Relaxed structures from a DFT study of these cases:
- cleavage on the (111) plane of CaF2 (Fm-3m); fluorite-type structure
- the (111) surface of CaF2 (Fm-3m); fluorite-type structure, cut between atomic planes 1.57 Å apart, with F outermost on both sides

They can include metastable forms, forms that only their symmetry keeps from distorting, and reference structures, such as a clean host or a free molecule. Many lattices were held, and may come from another functional. Learned potentials proposed many of the starting structures, and made any amorphous part.

A slab (5 Ca and 10 F atoms), relaxed in r2SCAN with the first 3 atoms held:
15
Lattice="3.8431 0 0 1.9216 3.3282 0 0 0 26.6" pbc="T T F"
F 3.842 2.219 12.525
Ca 3.842 0 13.309
F 1.921 1.109 14.094
F 3.842 0 6.244
Ca 1.921 1.109 7.039
F 3.842 2.219 7.83
F 1.921 1.109 9.378
Ca 3.842 2.219 10.168
F 3.842 0 10.953
F 3.842 0 15.665
Ca 1.921 1.109 16.451
F 3.842 2.219 17.241
F 1.921 1.109 18.789
Ca 3.842 2.219 19.579
F 3.842 0 20.375
